Relaxed structures: Im-3m Mo(110) on Fm-3m ScS(100)

6 cells of Mo(110) on 3 of ScS(100), with [1-1-1] along [001]; the film is strained by +1.2% and −4.6% in the plane and +1.2% along its normal. The learned potential PET-MAD placed the film on the substrate, for up to three pairs of terminations. DFT then relaxed up to 6 Å on each side of the interface, with the rest of the substrate held and the rest of the film rigid, and the same atoms of each slab alone.

The interface (Mo36S15Sc15), relaxed in r2SCAN+rVV10:
66
Lattice="3.6805 3.6805 0 -7.3609 3.6805 0 0 0 38.4" pbc="T T F"
S -1.841 1.835 7.223
S -5.521 5.516 7.223
S -1.84 5.516 7.223
Sc -3.681 3.675 7.528
Sc 0 3.675 7.528
Sc -3.681 7.355 7.528
Sc -1.839 1.836 9.908
Sc -5.52 5.517 9.908
Sc -1.839 5.517 9.908
S -3.682 3.676 9.99
S -0.001 3.676 9.99
S -3.682 7.356 9.99
Sc 0 0 12.534
S -1.84 1.84 12.534
S 1.84 1.84 12.534
Sc -3.681 3.68 12.534
Sc 0 3.681 12.534
S -1.84 5.521 12.534
S -7.36 3.679 15.086
S -3.68 3.68 15.08
S 0.002 3.679 15.08
Sc -5.519 5.519 15.24
Sc -1.844 1.842 15.289
Sc -1.835 5.517 15.291
Sc -0.043 3.638 17.599
Sc -7.358 3.679 17.613
Sc -3.634 3.721 17.599
S -5.519 5.519 17.84
S -1.872 1.832 17.913
S -1.805 5.526 17.916
Mo -1.844 3.67 19.998
Mo -0.666 1.255 20.137
Mo 1.286 3.032 20.103
Mo -4.977 4.306 20.101
Mo -0.006 5.511 20.072
Mo -3.026 6.084 20.136
Mo -2.153 1.53 22.298
Mo -0.316 3.367 22.326
Mo -3.375 3.972 22.326
Mo -6.444 4.591 22.338
Mo -1.538 5.809 22.297
Mo -4.608 6.428 22.338
Mo -0.619 1.215 24.584
Mo 1.223 3.062 24.577
Mo -1.845 3.669 24.571
Mo -4.913 4.277 24.577
Mo -0.005 5.51 24.581
Mo -3.072 6.123 24.585
Mo -2.152 1.522 26.852
Mo -0.311 3.362 26.852
Mo -3.379 3.976 26.852
Mo -6.446 4.589 26.852
Mo -1.538 5.816 26.852
Mo -4.605 6.429 26.852
Mo -0.615 1.215 29.097
Mo 1.225 3.056 29.097
Mo -1.842 3.669 29.097
Mo -4.909 4.282 29.097
Mo -0.001 5.509 29.097
Mo -3.069 6.123 29.097
Mo -2.149 1.519 31.269
Mo -0.309 3.36 31.269
Mo -3.376 3.973 31.269
Mo -6.443 4.586 31.269
Mo -1.536 5.813 31.269
Mo -4.603 6.426 31.269

The strained slab of Im-3m Mo(110) alone (Mo36), relaxed in r2SCAN+rVV10:
36
Lattice="3.6805 3.6805 0 -7.3609 3.6805 0 0 0 25.6" pbc="T T F"
Mo -0.613 1.212 7.217
Mo 1.227 3.053 7.217
Mo -1.84 3.666 7.217
Mo -4.907 4.279 7.217
Mo 0 5.506 7.217
Mo -3.067 6.119 7.217
Mo -2.147 1.519 9.397
Mo -0.307 3.359 9.397
Mo -3.374 3.972 9.397
Mo -6.441 4.586 9.397
Mo -1.534 5.813 9.397
Mo -4.601 6.426 9.397
Mo -0.614 1.212 11.654
Mo 1.227 3.052 11.654
Mo -1.84 3.666 11.654
Mo -4.908 4.279 11.654
Mo 0 5.506 11.654
Mo -3.067 6.119 11.654
Mo -2.148 1.519 13.921
Mo -0.308 3.359 13.921
Mo -3.375 3.972 13.921
Mo -6.442 4.586 13.921
Mo -1.534 5.813 13.921
Mo -4.601 6.426 13.921
Mo -0.611 1.212 16.166
Mo 1.229 3.052 16.166
Mo -1.838 3.666 16.166
Mo -4.905 4.279 16.166
Mo 0.002 5.506 16.166
Mo -3.065 6.119 16.166
Mo -2.146 1.516 18.338
Mo -0.305 3.356 18.338
Mo -3.372 3.97 18.338
Mo -6.439 4.583 18.338
Mo -1.532 5.81 18.338
Mo -4.599 6.423 18.338
